Relaxed surfaces of SiSb2Se4 (P42/m)

Miller indices refer to the conventional cell with roughly a = 6.3 Å, c = 12.7 Å. A slab's termination, or an adsorbate's site, needn't be the most stable one. Unless it was free, the lattice is the bulk crystal's, which may come from another functional.

A (100) slab (8 Sb, 16 Se and 4 Si atoms), relaxed in r2SCAN+rVV10 with the first 12 atoms held:
28
Lattice="6.2802 0 0 0 12.6248 0 0 0 24.1374" pbc="T T F"
Sb 4.492 0 9.338
Se 1.362 1.893 10.251
Se 4.958 4.42 10.29
Se 4.958 8.205 10.29
Se 1.362 10.732 10.251
Sb 0.409 6.312 10.717
Sb 5.871 6.312 13.42
Se 1.322 4.42 13.847
Se 1.322 8.205 13.847
Se 4.919 1.893 13.886
Se 4.919 10.732 13.886
Sb 1.789 0 14.8
Se 1.343 4.312 7.463
Se 1.343 8.313 7.463
Se 4.9 1.895 7.624
Se 4.9 10.729 7.624
Sb 6.01 6.312 7.859
Sb 1.79 0 8.53
Si 0.03 3.136 8.904
Si 0.03 9.489 8.904
Si 6.25 3.136 15.234
Si 6.25 9.489 15.234
Sb 4.491 0 15.607
Sb 0.27 6.312 16.279
Se 1.38 1.895 16.513
Se 1.38 10.729 16.513
Se 4.937 4.312 16.675
Se 4.937 8.313 16.675

A (201) slab (16 Sb, 32 Se and 8 Si atoms), relaxed in r2SCAN+rVV10 with the first 26 atoms held:
56
Lattice="6.2802 0 0 0 26.0189 0 0 0 28.1983" pbc="T T F"
Se 4.919 25.143 11.749
Si 0 19.924 11.814
Se 4.958 14.696 11.917
Sb 1.789 23.086 12.179
Se 1.322 1.586 12.321
Sb 5.871 3.526 12.364
Sb 0.409 16.43 12.788
Se 4.958 18.369 12.83
Sb 4.492 22.888 12.972
Se 1.322 5.259 13.235
Si 0 0.031 13.337
Se 1.362 20.831 13.402
Se 4.919 7.702 13.883
Se 1.362 24.505 14.316
Se 4.919 11.376 14.796
Si 0 6.157 14.861
Se 4.958 0.929 14.964
Sb 1.789 9.318 15.226
Se 1.322 13.837 15.368
Sb 5.871 15.777 15.411
Sb 0.409 2.662 15.835
Se 4.958 4.602 15.877
Sb 4.492 9.121 16.02
Se 1.322 17.511 16.282
Se 1.362 7.064 16.449
Si 0 12.283 16.385
Se 0.353 5.823 7.62
Se 4.853 9.182 7.715
Se 4.921 12.867 8.782
Si 5.969 7.593 8.854
Sb 1.766 10.833 9.086
Se 1.461 15.172 9.299
Sb 4.463 10.576 9.893
Sb 6.077 17.052 9.999
Se 1.429 8.507 10.119
Se 1.332 19.149 10.126
Sb 0.785 5.216 10.224
Si 0.071 13.699 10.352
Se 4.837 6.542 10.558
Se 4.888 21.453 10.862
Se 1.308 12.078 11.343
Se 4.973 20.129 16.855
Se 1.392 10.753 17.336
Se 1.443 25.664 17.64
Si 6.209 18.508 17.846
Sb 5.495 0.972 17.974
Se 4.948 13.058 18.072
Se 4.851 23.7 18.079
Sb 0.203 15.154 18.2
Sb 1.817 21.631 18.305
Se 4.819 17.035 18.899
Sb 4.514 21.374 19.112
Si 0.311 24.613 19.344
Se 1.359 19.339 19.416
Se 1.428 23.025 20.483
Se 5.927 0.365 20.578

A (120) slab (16 Sb, 32 Se and 8 Si atoms), relaxed in r2SCAN+rVV10 with the first 20 atoms held:
56
Lattice="12.6248 0 0 0 14.0431 0 0 0 26.3245" pbc="T T F"
Se 1.893 4.618 11.184
Se 10.732 4.618 11.184
Si 3.156 2.809 11.758
Si 9.469 2.809 11.758
Se 1.893 0.999 12.332
Se 10.732 0.999 12.332
Se 4.42 7.852 12.757
Se 8.205 7.852 12.757
Sb 0 4.225 12.924
Sb 6.312 9.592 13.15
Sb 6.312 1.643 13.175
Sb 0 7.009 13.401
Se 4.42 3.382 13.567
Se 8.205 3.382 13.567
Se 1.893 10.235 13.993
Se 10.732 10.235 13.993
Si 3.156 8.426 14.567
Si 9.469 8.426 14.567
Se 1.893 6.617 15.14
Se 10.732 6.617 15.14
Se 4.415 10.405 7.584
Se 8.21 10.405 7.584
Sb 6.312 12.179 7.829
Sb 0 9.985 8.388
Se 1.924 12.863 8.463
Se 10.701 12.863 8.463
Si 3.129 11.145 9.344
Si 9.495 11.145 9.344
Se 4.306 2.267 9.857
Se 8.319 2.267 9.857
Se 1.927 9.294 9.95
Se 10.698 9.294 9.95
Sb 6.312 10.633 10.211
Sb 0 12.557 10.193
Sb 0 1.371 10.6
Sb 6.312 3.484 10.952
Se 4.251 11.95 11.157
Se 8.374 11.95 11.157
Se 4.251 13.328 15.168
Se 8.374 13.328 15.168
Sb 6.312 7.75 15.373
Sb 0 9.863 15.725
Sb 6.312 0.601 16.113
Sb 0 12.721 16.131
Se 1.927 1.94 16.374
Se 10.698 1.94 16.374
Se 4.306 8.967 16.468
Se 8.319 8.967 16.468
Si 3.129 0.089 16.98
Si 9.495 0.089 16.98
Sb 0 1.249 17.936
Se 1.924 12.414 17.861
Se 10.701 12.414 17.861
Sb 6.312 13.099 18.495
Se 4.415 0.83 18.741
Se 8.21 0.83 18.741

A (101) slab (8 Sb, 16 Se and 4 Si atoms), relaxed in r2SCAN+rVV10 with the first 10 atoms held:
28
Lattice="6.2802 0 0 0 14.1006 0 0 0 26.2783" pbc="T T F"
Se 1.322 13.07 11.077
Sb 5.871 0.854 11.538
Si 0 11.332 11.733
Se 1.362 9.612 12.355
Se 1.322 2.358 12.763
Se 4.958 11.857 13.515
Se 4.919 4.603 13.924
Si 0 2.883 14.545
Sb 0.409 13.361 14.741
Se 4.958 1.145 15.201
Se 0.413 4.231 7.444
Se 4.826 7.422 8.249
Si 5.977 5.65 9.039
Sb 0.789 3.007 9.846
Sb 1.738 8.78 9.893
Se 4.887 10.842 10.013
Se 4.84 4.225 10.441
Se 1.367 6.318 10.527
Sb 4.424 8.359 10.647
Sb 1.856 5.856 15.631
Se 4.913 7.897 15.751
Se 1.44 9.991 15.837
Se 1.394 3.373 16.265
Sb 4.543 5.435 16.385
Sb 5.491 11.208 16.433
Si 0.304 8.566 17.239
Se 1.455 6.794 18.03
Se 5.868 9.985 18.835

A (210) slab (16 Sb, 32 Se and 8 Si atoms), relaxed in r2SCAN+rVV10 with the first 22 atoms held:
56
Lattice="12.6248 0 0 0 14.0431 0 0 0 26.2893" pbc="T T F"
Se 4.42 3.826 11.114
Se 8.205 3.826 11.114
Sb 0 7.4 11.306
Si 3.156 5.617 11.74
Si 9.469 5.617 11.74
Sb 0 3.835 12.174
Se 4.42 7.409 12.367
Se 8.205 7.409 12.367
Se 1.893 0.627 12.757
Se 10.732 0.627 12.757
Sb 6.312 13.609 12.766
Se 1.893 4.991 13.532
Se 10.732 4.991 13.532
Sb 6.312 6.051 13.523
Se 4.42 12.251 13.922
Se 8.205 12.251 13.922
Sb 0 1.783 14.115
Si 3.156 0 14.549
Si 9.469 0 14.549
Sb 0 12.26 14.983
Se 4.42 1.792 15.176
Se 8.205 1.792 15.176
Se 1.861 11.981 7.271
Se 10.764 11.981 7.271
Sb 6.312 10.907 7.659
Se 4.293 9.389 8.293
Se 8.332 9.389 8.293
Sb 0 12.694 8.893
Si 3.134 11.232 9.006
Si 9.491 11.232 9.006
Sb 0 9.648 9.494
Se 4.369 13.061 9.607
Se 8.256 13.061 9.607
Se 1.914 6.303 9.955
Se 10.711 6.303 9.955
Sb 6.312 11.544 10.426
Sb 6.312 5.526 10.685
Se 1.996 10.61 10.886
Se 10.629 10.61 10.886
Se 1.996 9.05 15.403
Se 10.629 9.05 15.403
Sb 6.312 0.091 15.605
Sb 6.312 8.116 15.863
Se 1.914 13.358 16.334
Se 10.711 13.358 16.334
Se 4.369 6.599 16.682
Se 8.256 6.599 16.682
Sb 0 10.013 16.796
Si 3.134 8.429 17.283
Si 9.491 8.429 17.283
Sb 0 6.966 17.397
Se 4.293 10.271 17.996
Se 8.332 10.271 17.996
Sb 6.312 8.753 18.63
Se 1.861 7.68 19.019
Se 10.764 7.68 19.019
